Relaxed structures: C2/m TiO(20-1) on Pm-3m SrTiO3(100)

3 cells of TiO(20-1) on 5 of SrTiO3(100), with [1-32] along [012]; the film is strained by −0.4% and −1.6% in the plane and +0.5% along its normal. The learned potential PET-MAD placed the film on the substrate, for up to three pairs of terminations. DFT then relaxed up to 6 Å on each side of the interface, with the rest of the substrate held and the rest of the film rigid, and the same atoms of each slab alone.

The interface (120 O, 25 Sr and 70 Ti atoms), relaxed in r2SCAN+rVV10:
215
Lattice="3.902 7.804 0 -7.804 3.902 0 0 0 43.2" pbc="T T F"
O -1.954 1.948 6.516
O -5.856 5.85 6.516
O -1.954 5.85 6.516
O 1.948 5.85 6.516
O -1.954 9.752 6.516
Sr -7.8 3.904 6.725
Sr -3.898 3.904 6.725
Sr 0.004 3.904 6.725
Sr -3.898 7.806 6.725
Sr 0.004 7.806 6.725
Ti -1.95 1.952 8.417
Ti -5.852 5.854 8.417
Ti -1.95 5.854 8.417
Ti 1.952 5.854 8.417
Ti -1.95 9.756 8.417
O -0.001 1.949 8.463
O -5.854 3.9 8.461
O -1.952 3.9 8.461
O 1.95 3.9 8.461
O -3.903 5.851 8.463
O -0.001 5.851 8.463
O -1.952 7.802 8.461
O 1.95 7.802 8.461
O -3.903 9.753 8.463
O -0.001 9.753 8.463
O -1.952 1.949 10.428
O -5.854 5.851 10.428
O -1.952 5.851 10.428
O 1.95 5.851 10.428
O -1.952 9.753 10.428
Sr -7.802 3.903 10.47
Sr -3.9 3.903 10.47
Sr 0.002 3.903 10.47
Sr -3.9 7.805 10.47
Sr 0.002 7.805 10.47
O -3.902 1.951 12.363
Ti -1.951 1.951 12.363
O 0 1.951 12.363
O -5.853 3.902 12.363
O -1.951 3.902 12.363
O 1.951 3.902 12.363
Ti -5.853 5.853 12.363
O -3.902 5.853 12.363
Ti -1.951 5.853 12.363
O 0 5.853 12.363
Ti 1.951 5.853 12.363
O -1.951 7.804 12.363
O 1.951 7.804 12.363
O -3.902 9.755 12.363
Ti -1.951 9.755 12.363
Sr 0 0 14.314
O -1.951 1.951 14.314
Sr -3.902 3.902 14.314
Sr 0 3.902 14.314
O -5.853 5.853 14.314
O -1.951 5.853 14.314
O 1.951 5.853 14.314
Sr -3.902 7.804 14.314
Sr 0 7.804 14.314
O -1.951 9.755 14.314
O -3.902 1.951 16.265
Ti -1.951 1.951 16.265
O 0 1.951 16.265
O -5.853 3.902 16.265
O -1.951 3.902 16.265
O 1.951 3.902 16.265
Ti -5.853 5.853 16.265
O -3.902 5.853 16.265
Ti -1.951 5.853 16.265
O 0 5.853 16.265
Ti 1.951 5.853 16.265
O -1.951 7.804 16.265
O 1.951 7.804 16.265
O -3.902 9.755 16.265
Ti -1.951 9.755 16.265
Sr 0 0 18.216
O -1.951 1.951 18.216
Sr -3.902 3.902 18.216
Sr 0 3.902 18.216
O -5.853 5.853 18.216
O -1.951 5.853 18.216
O 1.951 5.853 18.216
Sr -3.902 7.804 18.216
Sr 0 7.804 18.216
O -1.951 9.755 18.216
Ti -1.966 1.925 20.134
Ti -5.865 5.867 20.149
Ti -1.949 5.869 20.097
O 1.956 7.782 20.148
Ti -1.943 9.774 20.145
O -3.899 1.963 20.158
O -0.008 1.952 20.209
O -5.867 3.918 20.179
O -1.957 3.909 20.23
O -0.012 5.84 20.213
Ti 1.956 5.837 20.173
O -3.896 5.864 20.211
O -5.855 7.796 20.165
O -1.936 7.808 20.179
O -3.884 9.746 20.223
Sr -0.056 3.859 21.977
Sr -3.918 3.956 21.966
Sr -3.859 7.848 22.047
Sr 0.008 7.798 22.005
Sr 3.859 7.773 22.029
O -2.008 1.785 22.123
O 1.994 5.795 22.171
O -5.87 5.897 22.206
O -1.952 5.946 22.177
O -1.857 9.825 22.182
O -2.309 3.874 23.851
Ti -2.07 1.79 24.04
Ti -1.649 5.812 23.965
Ti -6.117 6.059 24.117
Ti -1.889 10.042 24.092
O -0.196 2.144 24.237
O 0.152 5.217 24.237
Ti 2.109 5.724 24.166
O -1.421 7.738 24.169
O 1.789 7.66 24.245
O -5.615 4.206 24.324
O -5.137 7.647 24.272
O -3.744 9.898 24.275
O -3.889 2.054 24.574
O -3.17 5.802 25.128
Ti -3.155 3.673 25.633
Ti -0.941 8.647 26.009
Ti -0.737 2.274 26.333
Ti -6.02 4.66 26.346
Ti 0.568 4.948 26.276
Ti -4.553 7.166 26.273
Ti 1.834 7.524 26.348
O -0.142 0.259 26.355
O 1.207 2.919 26.376
O -1.413 4.216 26.397
Ti -3.596 9.94 26.355
O -5.418 2.744 26.471
O -0.122 6.835 26.509
O -2.776 8.037 26.491
Ti -2.075 6.141 26.71
Ti -2.678 1.673 28.303
O -3.518 3.459 28.334
Ti 2.547 5.487 28.278
O -0.831 2.236 28.407
O -5.986 4.789 28.427
O 0.588 4.838 28.404
Ti -3.985 5.391 28.356
O -4.807 7.33 28.398
O 1.748 7.421 28.442
O -0.712 8.734 28.394
O -3.428 9.995 28.439
Ti 1.033 2.802 28.494
Ti -5.476 2.766 28.57
O -2.088 6.081 28.599
Ti -0.21 6.762 28.639
O -2.765 1.536 30.421
O 2.432 5.438 30.409
Ti -0.775 2.215 30.483
Ti -3.525 3.459 30.528
Ti -6.048 4.781 30.498
Ti 0.465 4.777 30.496
O -4.089 5.454 30.469
Ti -4.831 7.357 30.53
Ti 1.695 7.372 30.533
Ti -0.847 8.695 30.509
Ti -3.378 10.008 30.497
O -0.216 0.232 30.564
O -1.521 4.122 30.571
Ti -2.093 6.107 30.558
O -2.832 8.03 30.575
Ti -5.345 2.851 32.46
Ti 1.158 2.851 32.46
Ti -0.142 6.753 32.46
O -0.845 2.19 32.565
O -3.466 3.471 32.565
O -6.096 4.768 32.561
O 0.407 4.768 32.561
O -2.146 6.092 32.565
O -4.767 7.373 32.565
O 1.737 7.373 32.565
O -0.893 8.67 32.561
O -3.447 9.994 32.565
Ti -0.297 0.206 32.678
Ti -1.597 4.108 32.678
Ti -2.898 8.01 32.678
O -5.397 2.837 34.571
O 1.106 2.837 34.571
O -0.194 6.739 34.571
O -2.837 1.521 34.656
Ti -0.841 2.184 34.659
Ti -3.425 3.491 34.655
Ti -6.145 4.756 34.652
Ti 0.358 4.756 34.652
O -4.137 5.423 34.656
O 2.366 5.423 34.656
Ti -2.142 6.086 34.659
Ti -4.726 7.393 34.655
Ti 1.778 7.393 34.655
Ti -0.943 8.658 34.652
Ti -3.443 9.988 34.659
Ti -0.098 0.273 36.606
Ti -1.398 4.175 36.606
Ti -4.26 5.373 36.632
Ti 2.244 5.373 36.632
Ti -2.699 8.077 36.606
Ti 0.943 9.275 36.632
O -1 2.131 36.737
O -3.396 3.5 36.746
O -6.061 4.781 36.7
O 0.442 4.781 36.7
O -2.301 6.033 36.737
O -4.697 7.402 36.746
O 1.806 7.402 36.746
O -0.858 8.683 36.7
O -3.602 9.935 36.737

The strained slab of C2/m TiO(20-1) alone (45 O and 45 Ti atoms), relaxed in r2SCAN+rVV10:
90
Lattice="3.902 7.804 0 -7.804 3.902 0 0 0 24" pbc="T T F"
O -0.109 0.255 6.659
O -5.246 2.879 6.719
O 1.258 2.879 6.719
O -1.409 4.157 6.66
O -0.043 6.781 6.72
O -2.711 8.06 6.66
Ti -5.911 4.825 7.043
Ti 0.592 4.825 7.043
Ti -0.708 8.727 7.043
Ti -0.751 2.208 7.089
Ti -3.296 3.528 7.075
Ti -2.052 6.111 7.087
Ti -4.597 7.431 7.075
Ti 1.907 7.43 7.075
Ti -3.352 10.013 7.09
Ti -2.621 1.585 8.864
Ti -5.363 2.84 8.901
Ti 1.14 2.839 8.901
Ti -3.921 5.488 8.864
Ti 2.582 5.487 8.864
Ti -0.161 6.741 8.901
O -0.74 2.213 9.041
O -5.943 4.814 9.04
O 0.56 4.814 9.04
O -2.041 6.115 9.041
O -0.741 8.716 9.04
O -3.341 10.017 9.041
O -3.387 3.498 9.085
O -4.688 7.4 9.085
O 1.815 7.4 9.085
O -2.715 1.554 11.004
O -4.016 5.456 11.004
O 2.488 5.456 11.004
O -0.153 0.242 11.144
Ti -0.706 2.225 11.065
Ti -3.446 3.478 11.132
O -1.454 4.144 11.144
Ti -5.987 4.799 11.093
Ti 0.516 4.799 11.093
Ti -2.007 6.127 11.065
Ti -4.746 7.38 11.132
Ti 1.757 7.38 11.132
O -2.754 8.046 11.144
Ti -0.784 8.701 11.093
Ti -3.307 10.029 11.065
Ti -5.281 2.865 13.037
Ti 1.222 2.865 13.037
Ti -0.079 6.767 13.037
O -0.782 2.205 13.143
O -3.402 3.486 13.142
O -6.032 4.783 13.138
O 0.471 4.783 13.138
O -2.082 6.107 13.143
O -4.703 7.388 13.142
O 1.8 7.388 13.142
O -0.83 8.685 13.138
O -3.383 10.009 13.143
Ti -0.233 0.221 13.255
Ti -1.533 4.123 13.255
Ti -2.834 8.025 13.255
O -5.333 2.852 15.148
O 1.17 2.852 15.148
O -0.131 6.754 15.148
O -2.773 1.535 15.233
Ti -0.778 2.199 15.236
Ti -3.361 3.506 15.232
Ti -6.082 4.771 15.229
Ti 0.422 4.771 15.229
O -4.074 5.437 15.233
O 2.43 5.437 15.233
Ti -2.078 6.101 15.236
Ti -4.662 7.408 15.232
Ti 1.841 7.408 15.232
Ti -0.879 8.673 15.229
Ti -3.379 10.003 15.236
Ti -0.034 0.288 17.184
Ti -2.895 1.485 17.21
Ti -1.335 4.19 17.184
Ti -4.196 5.387 17.21
Ti 2.307 5.387 17.21
Ti -2.635 8.092 17.184
O -0.937 2.146 17.314
O -3.333 3.515 17.323
O -5.997 4.795 17.277
O 0.506 4.795 17.277
O -2.237 6.047 17.314
O -4.633 7.417 17.323
O 1.87 7.417 17.323
O -0.795 8.697 17.277
O -3.538 9.949 17.314

The interface (120 O, 25 Sr and 70 Ti atoms), relaxed in r2SCAN+rVV10:
215
Lattice="3.902 7.804 0 -7.804 3.902 0 0 0 44.8" pbc="T T F"
O -1.954 1.948 7.248
O -5.856 5.85 7.248
O -1.954 5.85 7.248
O 1.948 5.85 7.248
O -1.954 9.752 7.248
Sr -7.8 3.904 7.456
Sr -3.898 3.904 7.456
Sr 0.004 3.904 7.456
Sr -3.898 7.806 7.456
Sr 0.004 7.806 7.456
Ti -1.95 1.952 9.148
Ti -5.852 5.854 9.148
Ti -1.95 5.854 9.148
Ti 1.952 5.854 9.148
Ti -1.95 9.756 9.148
O -0.001 1.949 9.194
O -5.854 3.9 9.193
O -1.952 3.9 9.193
O 1.95 3.9 9.193
O -3.903 5.851 9.194
O -0.001 5.851 9.194
O -1.952 7.802 9.193
O 1.95 7.802 9.193
O -3.903 9.753 9.194
O -0.001 9.753 9.194
O -1.952 1.949 11.159
Sr -7.802 3.903 11.202
Sr -3.9 3.903 11.202
Sr 0.002 3.903 11.202
O -5.854 5.851 11.159
O -1.952 5.851 11.159
O 1.95 5.851 11.159
Sr -3.9 7.805 11.202
Sr 0.002 7.805 11.202
O -1.952 9.753 11.159
O -3.902 1.951 13.094
Ti -1.951 1.951 13.094
O 0 1.951 13.094
O -5.853 3.902 13.094
O -1.951 3.902 13.094
O 1.951 3.902 13.094
Ti -5.853 5.853 13.094
O -3.902 5.853 13.094
Ti -1.951 5.853 13.094
O 0 5.853 13.094
Ti 1.951 5.853 13.094
O -1.951 7.804 13.094
O 1.951 7.804 13.094
O -3.902 9.755 13.094
Ti -1.951 9.755 13.094
Sr 0 0 15.045
O -1.951 1.951 15.045
Sr -3.902 3.902 15.045
Sr 0 3.902 15.045
O -5.853 5.853 15.045
O -1.951 5.853 15.045
O 1.951 5.853 15.045
Sr -3.902 7.804 15.045
Sr 0 7.804 15.045
O -1.951 9.755 15.045
O -3.902 1.951 16.996
Ti -1.951 1.951 16.996
O 0 1.951 16.996
O -5.853 3.902 16.996
O -1.951 3.902 16.996
O 1.951 3.902 16.996
Ti -5.853 5.853 16.996
O -3.902 5.853 16.996
Ti -1.951 5.853 16.996
O 0 5.853 16.996
Ti 1.951 5.853 16.996
O -1.951 7.804 16.996
O 1.951 7.804 16.996
O -3.902 9.755 16.996
Ti -1.951 9.755 16.996
Sr 0 0 18.947
O -1.951 1.951 18.947
Sr -3.902 3.902 18.947
Sr 0 3.902 18.947
O -5.853 5.853 18.947
O -1.951 5.853 18.947
O 1.951 5.853 18.947
Sr -3.902 7.804 18.947
Sr 0 7.804 18.947
O -1.951 9.755 18.947
O -3.903 5.859 20.847
Ti -1.947 9.762 20.831
Ti -1.948 1.95 20.904
O -3.905 1.962 20.901
O -5.852 3.897 20.94
O -1.936 3.906 20.914
O 1.943 3.912 20.905
Ti -1.958 5.849 20.882
Ti -5.833 5.865 20.894
Ti 1.954 5.853 20.866
O -1.938 7.816 20.922
O 1.953 7.803 20.892
O -3.879 9.752 20.901
O 0.012 1.954 20.961
O -0.007 5.856 20.958
Sr 0.005 7.834 22.737
Sr -7.778 3.91 22.77
Sr -3.88 3.918 22.799
Sr -0.025 3.873 22.786
O 2.03 5.875 22.834
Sr -3.893 7.801 22.773
O -1.986 1.937 22.877
O -5.718 5.898 22.896
O -2.108 5.856 22.872
O -1.905 9.744 22.919
O -0.074 6.045 24.644
O 0.092 1.786 24.712
Ti 1.809 5.869 24.679
Ti -1.906 9.76 24.722
Ti -1.782 1.88 24.839
O -5.38 3.848 24.84
Ti -1.913 5.789 24.765
Ti -5.875 5.958 24.817
O -1.967 3.834 24.874
O 1.944 4.008 24.884
O -2.469 7.874 24.86
O -0.045 9.203 24.939
O -3.812 10.241 24.861
O 1.978 7.733 25.01
O -3.896 5.848 25.088
Ti 3.34 7.094 26.515
Ti -4.684 4.48 26.633
Ti -3.192 7.138 26.551
Ti 0.499 8.18 26.552
Ti -1.826 3.411 26.894
O -1.543 1.297 26.97
Ti 1.833 4.4 27.034
O -5.235 6.422 27.034
O 1.381 6.43 27.043
O -3.79 2.749 27.116
O -6.53 3.818 27.117
O -0.026 3.882 27.079
O -2.74 5.217 27.149
O -1.29 7.737 27.126
O -4.05 9.005 27.133
O 3.222 7.133 28.843
O -3.275 7.132 28.887
Ti -1.416 1.261 28.983
O -1.953 3.251 29.005
Ti -6.485 3.894 29.016
Ti -1.229 7.806 29.036
O 0.586 1.905 29.127
Ti -3.926 2.602 29.073
Ti 0.068 3.898 29.09
Ti -2.632 5.194 29.119
Ti -5.24 6.444 29.073
Ti 1.291 6.463 29.082
Ti -3.944 9.058 29.094
O -1.965 9.725 29.13
O -0.661 5.829 29.159
Ti -4.513 4.55 30.986
Ti 1.998 4.54 30.985
Ti 0.711 8.46 30.989
O -1.347 1.254 31.093
O -3.995 2.551 31.15
O -6.521 3.877 31.127
O -2.658 5.188 31.145
O -5.308 6.444 31.138
O 1.207 6.456 31.146
O -1.298 7.785 31.131
O -3.947 9.067 31.13
Ti 0.483 1.869 31.244
O -0.008 3.88 31.152
Ti -2.097 9.688 31.244
Ti -0.796 5.789 31.266
O -4.63 4.51 33.12
O 1.873 4.509 33.12
O 0.573 8.411 33.12
Ti -1.348 1.265 33.169
Ti -4.033 2.539 33.204
O -2.05 3.2 33.233
Ti -6.589 3.854 33.186
Ti -0.085 3.854 33.186
Ti -2.649 5.167 33.169
Ti -5.333 6.441 33.204
Ti 1.17 6.441 33.204
O -3.351 7.101 33.233
O 3.153 7.101 33.233
Ti -1.386 7.756 33.186
Ti -3.95 9.069 33.169
O -1.383 1.254 35.229
O -3.995 2.555 35.247
O -6.591 3.855 35.237
O -0.088 3.855 35.237
O -2.684 5.156 35.229
O -5.296 6.457 35.247
O 1.208 6.457 35.247
O -1.389 7.757 35.237
O -3.985 9.058 35.229
Ti 0.612 1.92 35.347
Ti -0.689 5.822 35.347
Ti -1.99 9.724 35.347
Ti -2.105 3.183 35.37
Ti -3.406 7.085 35.37
Ti 3.097 7.085 35.37
Ti -1.419 1.239 37.246
Ti -3.993 2.554 37.2
Ti -6.585 3.863 37.246
Ti -0.082 3.863 37.246
Ti -2.719 5.141 37.246
Ti -5.293 6.456 37.2
Ti 1.21 6.456 37.2
Ti -1.382 7.765 37.246
Ti -4.02 9.043 37.246
O 0.52 1.895 37.584
O -4.616 4.515 37.598
O 1.887 4.515 37.598
O -0.781 5.797 37.584
O 0.587 8.417 37.598
O -2.081 9.7 37.584

The strained slab of C2/m TiO(20-1) alone (45 O and 45 Ti atoms), relaxed in r2SCAN+rVV10:
90
Lattice="3.902 7.804 0 -7.804 3.902 0 0 0 24" pbc="T T F"
O -1.326 1.276 6.659
O -3.666 2.663 6.681
O -6.426 3.911 6.697
O 0.077 3.911 6.697
O -2.626 5.178 6.659
O -4.967 6.565 6.681
O 1.537 6.565 6.681
O -1.223 7.813 6.697
O -3.927 9.079 6.659
Ti -1.715 3.313 6.789
Ti -4.606 4.518 6.848
Ti 1.897 4.518 6.847
Ti -3.016 7.215 6.789
Ti 3.487 7.215 6.789
Ti 0.596 8.42 6.847
Ti -1.289 1.288 8.748
Ti -6.354 3.934 8.745
Ti 0.149 3.934 8.745
Ti -2.589 5.19 8.748
Ti -1.152 7.837 8.745
Ti -3.891 9.091 8.748
Ti -3.849 2.602 8.776
O -1.864 3.264 8.783
Ti -5.15 6.504 8.776
Ti 1.353 6.504 8.776
O -3.164 7.166 8.783
O 3.339 7.166 8.783
O 0.689 1.947 8.885
O -0.612 5.849 8.885
O -1.912 9.751 8.885
Ti -4.422 4.579 10.722
Ti 2.081 4.579 10.722
Ti 0.781 8.481 10.722
O -1.274 1.292 10.847
O -2.575 5.194 10.847
O -3.876 9.096 10.847
O -3.945 2.57 10.854
O -6.401 3.919 10.857
O 0.102 3.919 10.857
O -5.245 6.472 10.854
O 1.258 6.472 10.854
O -1.198 7.821 10.857
Ti 0.562 1.904 11.011
Ti -0.739 5.806 11.011
Ti -2.039 9.708 11.011
O -4.544 4.54 12.848
O 1.96 4.539 12.848
O 0.659 8.441 12.848
Ti -1.262 1.295 12.897
Ti -3.946 2.57 12.932
Ti -6.502 3.884 12.914
Ti 0.001 3.884 12.914
Ti -2.563 5.197 12.897
Ti -5.247 6.471 12.932
Ti 1.256 6.471 12.932
Ti -1.3 7.786 12.914
Ti -3.863 9.099 12.897
O -1.963 3.229 12.961
O -3.264 7.131 12.961
O 3.239 7.131 12.961
O -1.297 1.284 14.957
O -3.909 2.585 14.975
O -6.505 3.885 14.965
O -0.002 3.885 14.965
O -2.598 5.186 14.957
O -5.209 6.487 14.975
O 1.294 6.487 14.975
O -1.302 7.787 14.965
O -3.898 9.088 14.957
Ti 0.698 1.95 15.075
Ti -2.019 3.213 15.098
Ti -0.603 5.852 15.075
Ti -3.319 7.115 15.098
Ti 3.184 7.115 15.098
Ti -1.903 9.755 15.075
Ti -3.906 2.584 16.928
Ti -5.207 6.486 16.928
Ti 1.296 6.486 16.928
Ti -1.332 1.269 16.974
Ti -6.499 3.893 16.974
Ti 0.005 3.893 16.974
Ti -2.633 5.171 16.974
Ti -1.296 7.795 16.974
Ti -3.934 9.073 16.974
O 0.606 1.925 17.312
O -4.53 4.545 17.326
O 1.974 4.545 17.326
O -0.694 5.827 17.312
O 0.673 8.447 17.326
O -1.995 9.729 17.312

The interface (120 O, 25 Sr and 70 Ti atoms), relaxed in r2SCAN+rVV10:
215
Lattice="3.902 7.804 0 -7.804 3.902 0 0 0 44.8" pbc="T T F"
Ti -2.012 1.904 7.35
O -3.856 1.98 7.262
O 0.046 1.979 7.262
O -5.815 3.937 7.256
O -1.913 3.937 7.256
Ti -5.914 5.806 7.35
Ti -2.012 5.806 7.35
Ti 1.89 5.806 7.35
O -3.856 5.881 7.262
O 0.046 5.881 7.262
O -5.815 7.839 7.256
O -1.913 7.839 7.256
O 1.989 7.839 7.256
Ti -2.012 9.708 7.35
O -3.856 9.783 7.262
Sr -3.937 3.886 9.09
Sr -0.035 3.886 9.09
Sr -3.937 7.787 9.09
Sr -0.035 7.787 9.09
Sr 3.867 7.787 9.09
O -1.932 1.957 9.19
O -5.834 5.859 9.19
O -1.932 5.859 9.19
O 1.97 5.859 9.19
O -1.932 9.761 9.19
O -3.88 1.952 11.14
O 0.022 1.952 11.14
O -5.825 3.902 11.141
O -1.923 3.902 11.141
O -3.88 5.854 11.14
O 0.022 5.854 11.14
O -5.825 7.804 11.141
O -1.923 7.804 11.141
O 1.979 7.804 11.141
O -3.88 9.756 11.14
Ti -1.994 1.948 11.158
Ti -5.896 5.85 11.158
Ti -1.994 5.85 11.158
Ti 1.908 5.85 11.158
Ti -1.994 9.752 11.158
Sr 0 0 13.08
O -1.951 1.951 13.08
Sr -3.902 3.902 13.08
Sr 0 3.902 13.08
O -5.853 5.853 13.08
O -1.951 5.853 13.08
O 1.951 5.853 13.08
Sr -3.902 7.804 13.08
Sr 0 7.804 13.08
O -1.951 9.755 13.08
O -3.902 1.951 15.031
Ti -1.951 1.951 15.031
O 0 1.951 15.031
O -5.853 3.902 15.031
O -1.951 3.902 15.031
O 1.951 3.902 15.031
Ti -5.853 5.853 15.031
O -3.902 5.853 15.031
Ti -1.951 5.853 15.031
O 0 5.853 15.031
Ti 1.951 5.853 15.031
O -1.951 7.804 15.031
O 1.951 7.804 15.031
O -3.902 9.755 15.031
Ti -1.951 9.755 15.031
Sr 0 0 16.982
O -1.951 1.951 16.982
Sr -3.902 3.902 16.982
Sr 0 3.902 16.982
O -5.853 5.853 16.982
O -1.951 5.853 16.982
O 1.951 5.853 16.982
Sr -3.902 7.804 16.982
Sr 0 7.804 16.982
O -1.951 9.755 16.982
O -3.902 1.951 18.933
Ti -1.951 1.951 18.933
O 0 1.951 18.933
O -5.853 3.902 18.933
O -1.951 3.902 18.933
O 1.951 3.902 18.933
Ti -5.853 5.853 18.933
O -3.902 5.853 18.933
Ti -1.951 5.853 18.933
O 0 5.853 18.933
Ti 1.951 5.853 18.933
O -1.951 7.804 18.933
O 1.951 7.804 18.933
O -3.902 9.755 18.933
Ti -1.951 9.755 18.933
Sr -7.796 3.9 20.842
Sr -3.929 3.901 20.807
Sr 0.015 3.893 20.833
Sr -3.923 7.815 20.827
Sr 0.006 7.815 20.816
O -1.898 1.925 20.893
O -1.866 5.848 20.933
O -5.918 5.86 20.88
O 1.897 5.882 20.936
O -1.955 9.755 20.887
O -3.877 1.944 22.72
O -3.925 5.854 22.711
Ti -1.924 1.911 22.795
O -5.88 3.93 22.835
O 1.938 3.927 22.77
Ti -1.972 5.82 22.813
Ti -5.896 5.909 22.836
O -3.873 9.754 22.826
Ti -1.963 9.786 22.823
O -0.018 1.949 22.903
O -1.928 3.887 22.865
Ti 1.967 5.854 22.882
O -1.94 7.79 22.892
O 1.953 7.78 22.895
O -0.015 5.844 23.137
Sr -3.931 3.855 24.392
Sr -3.871 7.742 24.491
Sr -0.062 7.941 24.515
Sr -7.666 3.917 24.795
Sr -0.104 3.9 24.788
O -5.911 6.083 24.824
O -1.696 9.88 24.803
O -2.034 1.83 24.87
O -2.447 5.702 24.924
O 2.301 5.723 24.92
Ti -1.986 1.612 26.77
Ti -2.954 5.467 26.796
Ti -4.96 9.465 26.811
O -0.135 2.092 26.871
O -2.876 3.425 26.949
O -5.255 4.513 26.9
Ti -6.008 6.346 26.88
O -4.136 7.133 26.936
O 2.395 7.503 26.863
Ti -1.189 10.311 26.898
O 1.172 4.537 27.041
O -0.055 8.634 26.955
O -3.061 9.911 26.978
O -1.239 5.949 27.098
Ti 0.551 6.612 27.321
O -2.116 1.463 28.903
O -3.42 5.292 28.874
O -4.733 9.134 28.942
Ti -0.066 2.06 28.962
Ti -5.379 4.622 28.995
Ti -4.165 7.195 29.025
Ti 2.364 7.242 29.014
Ti -0.202 8.587 29.028
Ti -2.746 9.858 28.953
Ti -2.852 3.339 29.053
O -7.36 3.983 29.097
O -0.843 3.97 29.12
Ti 1.123 4.614 29.062
Ti -1.418 5.969 29.084
O -2.17 7.888 29.11
Ti -4.684 2.717 30.946
Ti -5.978 6.595 30.949
Ti 0.524 6.617 30.924
O -0.167 2.04 31.076
O -2.83 3.336 31.09
O -5.489 4.604 31.085
O 1.023 4.606 31.115
O -1.475 5.945 31.127
O -4.125 7.211 31.083
O 2.373 7.242 31.076
O -0.286 8.517 31.096
O -2.774 9.847 31.078
Ti -7.485 3.941 31.23
Ti -0.976 3.931 31.227
Ti -2.292 7.853 31.229
Ti -0.261 2.013 33.147
O -4.806 2.668 33.081
Ti -2.825 3.326 33.13
Ti -1.562 5.915 33.147
O -6.107 6.57 33.081
O 0.396 6.57 33.081
Ti -4.126 7.228 33.13
Ti 2.377 7.228 33.13
Ti -2.863 9.817 33.147
O -2.226 1.359 33.194
Ti -5.51 4.6 33.165
Ti 0.994 4.6 33.165
O -3.527 5.26 33.194
Ti -0.307 8.502 33.165
O -4.827 9.162 33.194
O -0.264 2.014 35.198
O -2.86 3.315 35.189
O -5.472 4.615 35.208
O 1.031 4.615 35.208
O -1.565 5.915 35.198
O -4.161 7.217 35.189
O 2.342 7.217 35.189
O -0.269 8.518 35.208
O -2.865 9.818 35.198
Ti -2.281 1.341 35.331
Ti -7.369 3.981 35.307
Ti -0.865 3.981 35.307
Ti -3.582 5.244 35.331
Ti -2.166 7.883 35.307
Ti -4.883 9.145 35.331
Ti -0.258 2.022 37.206
Ti -2.896 3.3 37.207
Ti -5.469 4.615 37.16
Ti 1.034 4.615 37.16
Ti -1.558 5.924 37.206
Ti -4.196 7.202 37.207
Ti 2.307 7.202 37.207
Ti -0.267 8.517 37.16
Ti -2.859 9.826 37.206
O -7.46 3.956 37.545
O -0.957 3.956 37.545
O -2.258 7.858 37.545
O -4.792 2.674 37.559
O -6.093 6.576 37.559
O 0.41 6.576 37.559
